Relaxed structures: amorphous Zn53Sn26In21 oxide

A learned potential made each cell by melting and quenching, and DFT then relaxed it at 0 K.

A cell of the glass, with its volume free (In8O56Sn11Zn22), relaxed in r2SCAN+rVV10:
97
Lattice="10.6483 0 0 0 10.6483 0 0 0 10.6483" pbc="T T T"
Zn 5.162 6.764 0.036
Sn 9.248 3.468 0.069
O 0.328 4.56 0.2
O 1.729 10.103 0.173
O 2.825 2.596 0.32
O 5.865 3.325 0.36
In 7.742 8.432 0.381
O 1.169 7.207 0.6
O 4.153 8.462 0.638
Zn 4.112 4.089 0.759
Zn 9.894 0.73 0.893
O 8.203 1.932 1.031
Zn 10.19 6.197 1.099
O 9.684 9.461 1.06
Zn 1.48 3.324 1.479
Zn 2.921 7.101 1.463
O 8.633 4.687 1.664
O 5.749 0.73 1.773
O 5.731 6.121 1.814
Zn 6.641 4.392 1.947
Zn 4.606 9.812 1.943
Zn 1.814 10.529 2.132
O 0.606 1.492 2.204
O 3.313 3.634 2.531
O 7.563 8.233 2.472
Zn 4.397 2.043 2.664
In 7.483 1.479 3.035
O 0.462 4.05 2.989
O 10.144 6.846 2.964
Sn 9.465 8.836 3.048
O 3.426 0.407 3.107
O 2.707 6.459 3.204
O 6.121 3.049 3.297
O 0.819 9.243 3.283
Sn 6.025 7.188 3.527
O 4.816 8.747 3.529
O 8.876 0.067 3.571
Sn 9.448 4.98 3.603
Sn 0.315 2.267 4.043
Zn 1.339 7.419 3.983
O 7.664 5.755 4.055
O 9.03 2.902 4.267
In 3.257 4.772 4.257
O 5.171 5.715 4.717
Zn 4.596 10.267 4.676
O 6.426 0.74 4.79
O 9.355 8.687 5.133
Zn 5.801 2.589 5.228
O 1.582 3.369 5.257
Zn 0.537 9.754 5.266
O 0.918 0.903 5.371
O 10.125 5.435 5.455
O 6.521 7.848 5.514
O 4.077 3.277 5.619
In 7.81 10.01 5.557
O 1.138 8.051 5.846
Sn 6.896 5.647 5.898
Zn 2.712 1.697 5.992
O 4.166 0.464 6.288
Zn 8.639 2.616 6.265
O 2.506 5.76 6.261
Zn 9.953 7.218 6.341
O 7.032 3.692 6.438
Sn 0.792 4.546 6.746
O 8.904 0.751 6.778
Zn 2.572 7.683 7.034
In 3.989 4.655 7.225
O 8.101 6.772 7.202
O 10.189 3.109 7.309
O 6.801 9.738 7.449
O 5.651 5.841 7.541
Sn 6.146 7.862 7.649
Zn 5.451 0.612 7.673
O 2.057 1.118 7.911
O 4.216 8.396 7.853
In 10.645 1.173 8.009
O 0.135 5.996 8.038
O 2.173 4.06 8.348
O 4.725 3.145 8.411
Zn 6.636 3.592 8.542
Zn 8.186 10.6 8.597
O 6.942 1.635 8.691
Zn 8.913 6.053 8.804
O 10.047 9.883 8.77
O 1.819 8.036 8.871
Sn 3.108 2.225 9.122
O 8.148 4.403 9.388
O 4.467 0.613 9.528
In 1.618 5.827 9.592
O 6.542 7.466 9.609
In 3.362 9.402 9.568
O 10.247 1.879 10.003
O 9.37 7.302 10.247
Sn 0.331 8.757 10.155
O 7.266 10.251 10.303
Sn 6.316 1.352 10.609
O 3.516 5.729 10.558

A cell of the glass, with its volume free (In10O60Sn11Zn23), relaxed in r2SCAN+rVV10:
104
Lattice="10.8837 0 0 0 10.8837 0 0 0 10.8837" pbc="T T T"
Sn 4.339 10.084 0.012
O 10.201 1.517 0.218
O 0.128 9.658 0.223
O 1.235 6.78 0.291
In 7.471 8.214 0.444
O 4.243 5.403 0.468
O 3.741 8.18 0.581
Zn 8.558 5.239 0.943
Zn 8.449 2.49 1.032
O 6.144 9.799 0.966
Zn 9.309 10.664 1.087
O 1.838 1.392 1.171
Sn 2.342 5.262 1.174
Zn 10.604 7.965 1.222
O 6.883 3.983 1.251
Zn 0.384 2.652 1.577
O 4.411 2.967 1.597
O 9.75 3.939 1.709
Zn 5.757 5.759 1.655
O 7.492 6.591 1.825
O 8.903 8.961 1.987
O 3.756 10.405 1.981
O 8.095 0.92 2.185
Sn 3.421 1.459 2.42
Sn 3.634 8.417 2.562
Zn 6.492 10.638 2.72
O 2.74 6.536 2.837
O 2.189 3.982 2.938
O 10.513 6.845 2.852
In 6.031 3.233 3.07
Zn 8.617 7.545 3.231
O 5.271 1.316 3.472
O 10.517 2.145 3.457
Zn 9.683 4.092 3.578
O 5.308 5.204 3.558
O 5.298 8.159 3.556
O 1.972 8.948 3.584
O 7.844 3.163 4.049
O 2.551 1.231 4.181
In 8.766 1.204 4.18
Sn 0.928 7.324 4.232
Sn 3.346 5.053 4.296
Zn 1.198 2.661 4.35
O 7.08 10.72 4.65
O 7.859 7.377 4.931
Zn 2.242 10.322 4.914
O 9.601 4.944 5.241
Sn 5.919 7.031 5.169
O 1.63 5.779 5.283
Zn 5.657 1.064 5.409
O 3.907 3.518 5.465
Zn 7.804 4.304 5.637
O 10.774 8.234 5.628
O 4.128 6.319 5.701
O 9.193 0.625 6.115
O 1.089 2.922 6.22
Zn 9.269 7.181 6.311
O 2.649 8.559 6.32
Zn 2.823 1.82 6.403
O 6.426 2.729 6.367
O 1.485 0.143 6.491
O 4.283 0.157 6.529
O 5.903 8.54 6.526
In 7.664 9.984 6.537
O 6.532 5.475 6.57
Zn 10.723 4.456 6.75
Sn 5.018 4.048 7.137
Zn 0.871 9.25 7.072
In 10.836 1.372 7.191
In 2.508 6.475 7.211
Sn 4.235 9.145 7.416
O 8.732 8.649 7.638
O 9.417 5.936 7.746
O 9.579 2.991 7.845
O 6.834 0.48 7.942
O 3.837 2.541 8.01
In 7.674 2.344 8.108
O 1.156 5.106 8.112
O 3.836 5.153 8.33
Zn 4.85 0.916 8.356
O 0.614 8 8.64
O 3.449 7.711 8.696
O 10.752 10.698 8.661
O 6.306 3.976 8.846
In 7.665 5.689 8.751
O 1.077 2.106 9.043
Zn 2.334 3.656 8.954
O 5.177 9.747 9.085
Sn 9.819 9.049 9.28
In 10.8 6.019 9.524
Zn 4.596 6.486 9.711
Zn 10.282 3.061 9.755
O 2.576 10.242 9.887
Zn 6.889 0.176 9.983
O 6.486 6.84 9.978
O 9.179 4.679 10.07
Zn 2.051 8.29 10.083
O 7.509 2.029 10.241
Sn 0.999 0.524 10.34
O 8.34 9.907 10.311
O 4.924 1.106 10.372
O 9.407 7.401 10.465
In 5.612 3.082 10.702
O 1.417 4.042 10.825

A cell of the glass, with its volume free (In8O56Sn11Zn22), relaxed in r2SCAN+rVV10:
97
Lattice="10.8293 0 0 0 10.8293 0 0 0 10.8293" pbc="T T T"
O 4.664 2.964 0.091
O 8.702 0.093 0.153
O 3.673 5.382 0.273
O 10.517 8.158 0.363
O 4.068 8.416 0.366
O 6.926 8.795 0.748
Zn 7.545 6.747 0.999
Zn 8.31 3.742 1.141
Zn 0.297 3.321 1.398
Zn 3.499 3.659 1.355
O 9.187 5.433 1.426
O 5.926 5.769 1.464
O 2.047 9.965 1.482
Sn 4.104 6.858 1.556
O 4.965 10.784 1.782
O 7.364 2.206 1.865
O 2.02 7.08 1.917
Sn 0.596 8.678 2.102
In 8.968 0.736 2.165
O 2.033 3.784 2.559
O 10.247 2.278 2.671
Zn 6.835 8.967 2.819
O 10.283 10.128 2.823
O 7.822 7.378 2.906
Sn 3.497 9.917 2.935
Sn 5.956 1.315 3.026
O 4.716 2.95 2.974
O 3.851 5.681 3.194
O 4.696 8.28 3.237
O 7.333 10.712 3.317
In 5.756 4.732 3.422
Sn 1.731 5.708 3.401
Sn 9.185 6.056 3.465
O 10.813 7.37 3.505
O 10.773 4.809 3.597
Zn 2.919 2.631 3.949
O 7.717 4.701 4.013
O 1.878 9.374 3.998
O 4.229 0.522 4.185
Zn 0.451 0.04 4.345
In 10.756 2.965 4.627
O 1.511 1.584 4.725
Zn 4.206 7.19 4.94
O 6.263 1.888 5.088
O 2.253 6.665 5.079
Zn 0.811 8.222 5.179
O 5.31 5.571 5.446
O 9.351 1.738 5.462
O 9.199 6.429 5.51
Zn 7.3 5.954 5.74
O 3.629 3.182 5.809
O 10.358 9.86 5.828
Sn 4.562 1.429 6.014
O 0.757 4.215 6.162
In 7.755 2.526 6.406
In 9.028 8.399 6.547
O 7.104 7.731 6.583
Zn 10.326 5.491 6.82
O 0.325 7.419 6.899
O 4 7.724 6.903
O 7.19 4.397 6.985
Zn 9.923 0.563 7.053
Zn 1.989 3.183 7.176
Sn 5.031 4.49 7.158
In 2.249 6.606 7.249
O 3.666 0.32 7.298
O 5.388 2.514 7.71
O 0.354 1.746 7.927
O 3.16 4.866 7.905
Zn 3.874 9.364 7.941
O 8.337 1.39 8.045
Zn 5.864 7.475 8.025
Zn 1.833 0.639 8.384
O 9.505 9.238 8.439
O 9.775 4.865 8.578
O 5.732 5.645 8.725
Zn 0.412 8.409 8.675
O 1.942 9.559 8.7
Zn 7.813 5.109 8.841
O 2.645 2.402 8.871
O 5.582 9.125 8.886
Zn 10.661 3.138 9.183
O 1.34 6.708 9.261
Sn 4.448 1.763 9.405
Zn 2.377 5.055 9.774
O 6.2 0.824 9.964
Sn 7.982 1.714 9.972
O 8.333 6.817 9.994
O 3.755 0.059 10.132
O 7.28 3.702 10.163
In 8.682 8.959 10.316
In 10.356 6.041 10.391
Zn 5.545 4.689 10.528
Zn 2.48 9.45 10.53
O 0.8 4.305 10.656
Sn 5.45 9.882 10.734
O 9.604 2.612 10.771

A cell of the glass, with its volume free (In10O60Sn11Zn23), relaxed in r2SCAN+rVV10:
104
Lattice="10.9673 0 0 0 10.9673 0 0 0 10.9673" pbc="T T T"
Zn 5.66 4.701 0.126
O 9.835 4.65 0.053
Zn 3.246 3.192 0.155
O 5.751 9.027 0.587
In 2.314 6.307 0.746
O 10.061 0.821 0.892
Zn 0.416 3.741 0.856
O 6.95 6.08 0.89
O 2.869 8.359 0.89
O 7.954 2.736 0.967
In 9.277 6.378 1.115
O 4.896 3.37 1.296
O 2.265 4.326 1.421
Zn 7.449 9.388 1.489
In 6.082 1.58 1.637
O 1.561 0.808 1.662
O 0.344 6.75 1.77
Zn 1.02 8.772 1.776
Zn 4.313 9.528 1.754
O 4.357 0.476 1.946
O 8.324 7.863 2.339
O 7.403 0.012 2.508
O 10.633 3.039 2.486
O 4.794 6.302 2.473
Zn 3.883 4.426 2.715
Sn 10.846 0.904 2.79
Sn 8.651 3.243 2.766
O 8.594 5.211 2.898
Sn 6.817 6.329 2.94
In 2.981 1.213 3.212
O 10.946 9.847 3.165
O 2.019 8.013 3.429
O 6.951 2.426 3.524
O 4.995 8.831 3.467
Zn 0.733 6.194 3.679
Zn 9.47 8.529 3.749
O 9.336 1.581 4.005
O 2.793 5.591 4.037
Sn 3.816 7.309 3.954
O 3.643 2.991 4.138
O 1.113 1.599 4.337
O 6.044 4.883 4.316
Sn 7.614 0.515 4.412
Zn 5.503 3.011 4.718
O 2.758 10.595 4.664
O 7.308 7.059 4.785
O 5.613 0.664 4.919
O 0.447 4.715 5.005
O 10.636 7.439 4.989
In 1.164 9.026 4.996
O 8.703 9.848 4.985
Zn 4.595 9.918 5.039
Zn 10.665 2.936 5.075
In 2.5 4.288 5.575
O 3.57 7.982 5.839
O 8.692 4.119 5.885
Sn 7.111 5.349 5.965
Sn 1.919 0.865 6.152
Zn 10.146 5.702 6.22
In 7.903 8.439 6.319
O 5.969 9.274 6.444
O 7.777 0.927 6.454
O 0.731 10.282 6.578
O 10.555 1.879 6.693
O 5.701 3.047 6.708
O 2.015 2.716 6.803
Sn 5.797 1.014 6.927
O 3.716 0.645 7
In 9.704 0.099 7.1
O 5.552 5.998 7.083
O 8.387 6.502 7.163
Sn 4.886 7.922 7.433
O 3.032 5.011 7.497
Zn 9.324 3.148 7.551
O 9.122 9.229 7.769
O 10.717 4.614 7.893
Zn 4.954 4.232 8.138
O 5.536 0.11 8.62
In 1.637 3.719 8.598
O 3.305 8.169 8.622
Zn 2.969 6.32 8.878
Zn 3.867 1.09 8.986
Zn 7.535 6.528 8.983
O 6.201 7.98 9.028
O 8.532 2.433 9.132
O 10.23 0.293 9.293
O 3.758 3.029 9.294
O 6.658 4.781 9.393
Zn 10.489 5.705 9.434
In 9.847 9.068 9.687
O 2.516 0.076 9.824
O 1.423 5.692 9.876
Zn 6.337 9.952 9.911
O 9.239 7.085 10.009
Zn 2.594 9.161 10.09
Zn 8.149 3.919 10.302
O 1.165 2.597 10.362
Sn 8.527 1.008 10.541
O 4.135 5.946 10.538
Sn 0.804 0.587 10.676
O 8.253 9.9 10.681
O 6.559 0.888 10.75
O 0.599 9.403 10.847
Zn 5.457 7.307 10.868

A cell of the glass, with its volume free (In8O56Sn11Zn22), relaxed in r2SCAN+rVV10:
97
Lattice="10.6017 0 0 0 10.6017 0 0 0 10.6017" pbc="T T T"
O 4.685 9.754 0.148
Zn 0.043 0.008 0.334
Zn 2.751 9.904 0.477
Sn 9.658 5.666 0.599
O 0.343 1.845 0.762
O 3.096 3.861 0.816
Zn 6.444 5.852 0.796
Zn 2.485 5.74 1
O 9.026 3.783 1.104
O 7.22 0.446 1.176
O 6.123 7.704 1.237
Sn 5.239 0.651 1.509
In 7.957 8.886 1.546
O 3.201 0.796 1.823
Zn 4.316 7.989 1.841
O 9.971 9.647 1.784
Zn 1.786 2.243 1.871
O 0.742 5.771 1.994
O 9.023 7.006 2.042
O 2.425 8.78 2.147
O 6.267 4.624 2.207
In 0.481 7.946 2.308
In 7.663 2.917 2.445
O 3.775 6.203 2.528
In 4.248 4.039 2.674
O 5.608 2.159 2.772
O 4.906 9.716 3.005
O 2.22 3.537 3.285
O 1.182 0.647 3.499
O 8.028 9.172 3.65
O 8.572 1.474 3.704
Sn 2.934 10.249 3.656
In 9.816 10.456 3.85
Sn 0.73 4.872 3.915
Zn 8.708 7.314 4.072
Zn 6.473 5.152 4.192
Zn 6.204 8.931 4.207
O 7.949 3.991 4.264
Zn 3.57 6.905 4.327
O 0.087 8.56 4.319
O 10.567 3.153 4.518
O 6.815 6.962 4.641
Zn 5.433 2.087 4.74
O 4.892 4.024 4.697
Zn 1.59 2.137 4.766
O 9.908 6.017 4.791
O 3.71 1.153 4.889
O 1.972 6.01 4.937
O 2.986 8.742 4.998
Sn 8.804 2.617 5.417
O 6.881 1.928 5.994
O 4.455 6.611 6.018
In 1.082 7.667 5.962
O 6.015 9.129 6.125
O 9.171 0.634 6.278
O 1.332 0.662 6.25
O 2.27 3.443 6.36
Zn 7.265 10.567 6.549
In 4.155 4.597 6.564
Zn 9.248 5.674 6.598
Sn 6.335 7.075 6.671
Zn 3.994 8.901 6.791
In 3.113 1.504 6.932
O 9.562 3.801 6.977
O 6.337 5.046 7.13
O 8.255 7.189 7.229
O 0.438 6.165 7.531
O 2.574 7.724 7.591
O 0.012 8.911 7.642
Sn 0.039 0.362 7.69
Sn 0.952 4.215 7.809
Zn 6.641 2.371 7.888
O 4.642 2.801 7.857
O 3.599 10.424 7.899
O 6.63 0.44 8.331
O 5.341 7.689 8.367
O 0.72 2.283 8.504
O 2.91 4.759 8.561
Zn 7.153 4.809 8.862
Zn 3.873 6.553 8.884
Zn 8.796 7.682 8.99
Sn 1.251 7.94 9.047
Zn 4.889 0.317 9.119
O 7.884 3.008 9.247
O 9.517 0.68 9.386
Sn 4.15 3.554 9.744
O 0.082 4.539 9.761
O 1.398 9.845 9.78
Zn 7.681 0.323 9.888
O 5.333 5.131 9.876
Sn 9.787 2.727 9.985
Zn 5.978 8.399 9.972
O 7.845 8.96 10.038
O 7.999 6.032 10.093
O 2.693 7.169 10.341
O 10.386 7.396 10.289
O 4.959 1.852 10.412

A cell of the glass, with its volume free (In10O60Sn11Zn23), relaxed in r2SCAN+rVV10:
104
Lattice="10.8736 0 0 0 10.8736 0 0 0 10.8736" pbc="T T T"
O 10.782 0.383 0.038
O 8.261 4.566 0.048
O 2.728 6.054 0.037
Zn 5.942 0.827 0.164
O 7.984 1.537 0.248
Zn 1.853 3.017 0.503
Zn 4.967 3.524 0.677
O 7.625 7.422 0.671
O 0.014 3.639 0.773
O 5.497 5.407 0.838
Zn 9.677 7.905 0.941
Sn 9.029 2.98 1.068
In 4.068 8.704 1.152
Zn 0.086 5.52 1.26
O 8.896 9.799 1.423
Sn 1.171 10.25 1.425
Zn 7.103 9.144 1.455
O 1.916 1.276 1.642
O 5.266 1.837 1.574
Sn 7.381 5.668 1.608
O 0.682 8.271 1.572
O 3.232 3.574 1.683
Zn 3.081 5.409 1.915
O 9.379 6.266 2.229
O 7.735 3.808 2.428
O 5.6 9.086 2.536
O 3.67 7.083 2.551
O 2.762 9.665 2.583
O 9.657 2.103 2.813
In 3.567 1.798 2.933
O 1.253 5.535 2.941
Zn 8.945 0.087 3.01
Zn 0.563 1.62 3.091
Zn 6.45 2.511 3.143
O 0.091 10.579 3.274
O 7.256 0.808 3.432
O 6.682 6.215 3.371
In 1.91 7.84 3.418
In 5.132 7.421 4.015
Zn 6.106 10.358 4.018
O 4.76 3.132 4.104
Zn 9.814 6.568 4.068
Zn 8.881 3.241 4.166
O 1.817 2.412 4.284
O 4.473 0.5 4.499
O 8.832 9.548 4.585
Sn 1.226 4.328 4.669
O 10.119 4.621 4.872
O 0.412 7.846 4.863
Zn 6.892 5.147 5.003
O 7.252 3.27 5.125
O 2.533 5.612 5.333
O 3.32 8.144 5.251
O 6.162 8.835 5.275
Sn 10.682 9.878 5.289
O 8.415 6.596 5.507
Zn 3.588 10.052 5.602
O 1.669 10.479 5.658
Sn 5.205 2.083 5.752
O 5.423 6.187 5.762
O 10.293 1.068 5.977
Sn 8.006 8.474 6.05
Sn 1.482 1.477 6.428
Zn 3.973 4.999 6.403
O 1.268 3.455 6.57
O 6.64 1.072 6.693
Zn 9.345 5.349 6.718
In 1.914 7.188 6.651
O 3.49 1.479 6.832
O 9.829 8.83 6.953
O 4.97 3.57 7.08
In 8.72 1.962 7.235
In 5.068 7.666 7.21
O 0.307 5.954 7.489
O 4.313 9.61 7.499
O 8.098 3.97 7.567
O 6.933 8.731 7.768
O 3.505 6.344 7.94
O 1.307 0.568 8.24
Zn 6.337 4.321 8.22
Zn 0.93 4.229 8.335
In 6.182 10.697 8.3
O 1.447 8.348 8.421
O 8.761 6.466 8.473
O 8.339 0.425 8.564
Zn 3.814 2.506 8.642
Sn 10.405 7.618 8.606
O 10.175 3.005 8.743
O 6.058 6.219 8.653
In 2.854 10.23 8.841
Zn 9.082 4.605 9.232
O 4.635 0.784 9.456
Zn 0.477 1.695 9.548
O 2.051 3.054 9.459
O 4.862 3.921 9.637
In 7.289 7.692 9.56
O 9.303 8.797 9.833
Sn 4.453 5.971 9.914
O 4.897 7.956 10.265
O 10.822 6.632 10.423
O 6.812 10.041 10.438
Sn 8.864 10.696 10.407
Zn 1.66 7.611 10.547
O 2.447 9.517 10.759
